Relaxed structures: CoAl(110) on SrO-ended SrTiO3(001) (cubic perovskite structure)

The metal film is strained to fit the substrate, and the learned potential PET-MAD placed it. DFT then relaxed the substrate's upper half and the film's two nearest planes, with the rest of the film rigid.

The interface (16 Al, 16 Co, 27 O, 9 Sr and 9 Ti atoms), relaxed in r2SCAN+rVV10:
77
Lattice="3.8971 3.8971 0 -7.7941 3.8971 0 0 0 29.824" pbc="T T F"
O -0.046 1.911 5.501
O -5.888 3.857 5.5
O -1.991 3.857 5.5
O 1.906 3.857 5.5
O -3.943 5.808 5.501
O -0.046 5.808 5.501
Ti -1.901 1.997 5.595
Ti 1.996 1.997 5.595
Ti -1.901 5.894 5.595
Sr 0.014 0.015 7.338
Sr -3.884 3.912 7.338
Sr 0.014 3.912 7.338
O -1.96 1.939 7.431
O 1.937 1.939 7.431
O -1.96 5.836 7.431
O -3.897 1.949 9.405
Ti -1.949 1.949 9.405
O 0 1.949 9.405
Ti 1.949 1.949 9.405
O -5.846 3.897 9.405
O -1.949 3.897 9.405
O 1.948 3.897 9.405
O -3.897 5.846 9.405
Ti -1.949 5.846 9.405
Sr -0.028 0.027 11.302
O -1.996 1.994 11.312
Sr -3.897 3.896 11.294
Sr 0.029 3.868 11.303
O -5.799 5.797 11.312
O -1.949 5.845 11.384
O 0 1.946 13.197
O 1.95 3.895 13.197
Ti -1.948 5.843 13.253
Ti -1.93 1.929 13.368
Ti 1.933 1.964 13.369
O -5.842 3.868 13.38
O -1.952 3.921 13.375
O -3.87 5.839 13.379
O -0.027 5.847 13.376
Sr -3.895 3.894 15.1
Sr 0 3.896 15.142
Sr -3.894 7.79 15.143
O -1.867 1.866 15.191
O 1.866 2.029 15.192
O -1.946 5.837 15.606
Al -1.943 5.832 17.426
Al -1.007 0.997 18.286
Al 1.023 2.864 18.282
Al -3.889 3.879 18.336
Co -1.437 3.454 18.366
Co -6.341 4.307 18.367
Co 0.435 5.323 18.367
Co -4.318 6.331 18.366
Co 0.01 1.929 20.329
Al -2.437 2.428 20.281
Co -4.886 2.879 20.304
Co 1.958 3.878 20.329
Al -0.474 4.361 20.3
Co -2.889 4.877 20.304
Al -5.338 5.328 20.282
Al -3.404 7.291 20.299
Al -0.964 0.954 22.291
Al 0.984 2.903 22.291
Co -1.451 3.39 22.291
Al -3.887 3.877 22.291
Co -6.323 4.364 22.291
Co 0.497 5.339 22.291
Al -1.938 5.826 22.291
Co -4.374 6.313 22.291
Co 0.01 1.929 24.284
Al -2.426 2.416 24.284
Co -4.861 2.903 24.284
Co 1.959 3.877 24.284
Al -0.477 4.364 24.284
Co -2.913 4.852 24.284
Al -5.348 5.339 24.284
Al -3.4 7.287 24.284

The substrate's slab alone (27 O, 9 Sr and 9 Ti atoms), relaxed in r2SCAN+rVV10:
45
Lattice="3.8971 3.8971 0 -7.7941 3.8971 0 0 0 29.824" pbc="T T F"
O -0.046 1.911 5.501
O -5.888 3.857 5.5
O -1.991 3.857 5.5
O 1.906 3.857 5.5
O -3.943 5.808 5.501
O -0.046 5.808 5.501
Ti -1.901 1.997 5.595
Ti 1.996 1.997 5.595
Ti -1.901 5.894 5.595
Sr 0.014 0.015 7.338
Sr -3.884 3.912 7.338
Sr 0.014 3.912 7.338
O -1.96 1.939 7.431
O 1.937 1.939 7.431
O -1.96 5.836 7.431
O -3.897 1.949 9.405
Ti -1.949 1.949 9.405
O 0 1.949 9.405
Ti 1.949 1.949 9.405
O -5.846 3.897 9.405
O -1.949 3.897 9.405
O 1.948 3.897 9.405
O -3.897 5.846 9.405
Ti -1.949 5.846 9.405
O -1.95 1.948 11.322
O 1.948 1.948 11.322
Sr -3.898 3.896 11.27
Sr -0.001 3.896 11.27
Sr 3.896 3.896 11.27
O -1.95 5.845 11.322
Ti -1.949 1.948 13.334
O -0.001 1.948 13.283
Ti 1.948 1.948 13.334
O -5.846 3.897 13.283
O -1.949 3.897 13.283
O 1.948 3.897 13.283
O -3.898 5.845 13.283
Ti -1.949 5.845 13.334
O -0.001 5.845 13.283
Sr -3.898 3.896 15.027
Sr -0.001 3.896 15.027
Sr 3.896 3.896 15.027
O -1.949 1.948 15.232
O 1.948 1.949 15.232
O -1.949 5.846 15.232

The strained film alone (16 Al and 16 Co atoms), relaxed in r2SCAN+rVV10:
32
Lattice="3.8971 3.8971 0 -7.7941 3.8971 0 0 0 29.824" pbc="T T F"
Al -0.834 0.791 17.489
Al 1.115 2.739 17.489
Al -3.757 3.713 17.489
Al -1.808 5.662 17.489
Co -1.32 3.224 17.64
Co -6.192 4.198 17.64
Co 0.628 5.172 17.64
Co -4.243 6.147 17.64
Al -2.297 2.251 19.549
Al -0.348 4.199 19.549
Al -5.22 5.173 19.549
Al -3.271 7.122 19.549
Co 0.139 1.763 19.58
Co -4.732 2.738 19.58
Co 2.087 3.712 19.58
Co -2.784 4.686 19.58
Al -0.836 0.789 21.544
Al 1.113 2.737 21.544
Co -1.323 3.224 21.544
Al -3.758 3.711 21.544
Co -6.194 4.199 21.544
Co 0.626 5.173 21.544
Al -1.81 5.66 21.544
Co -4.245 6.147 21.544
Co 0.139 1.763 23.537
Al -2.297 2.25 23.537
Co -4.733 2.737 23.537
Co 2.087 3.711 23.537
Al -0.348 4.199 23.537
Co -2.784 4.686 23.537
Al -5.22 5.173 23.537
Al -3.271 7.121 23.537
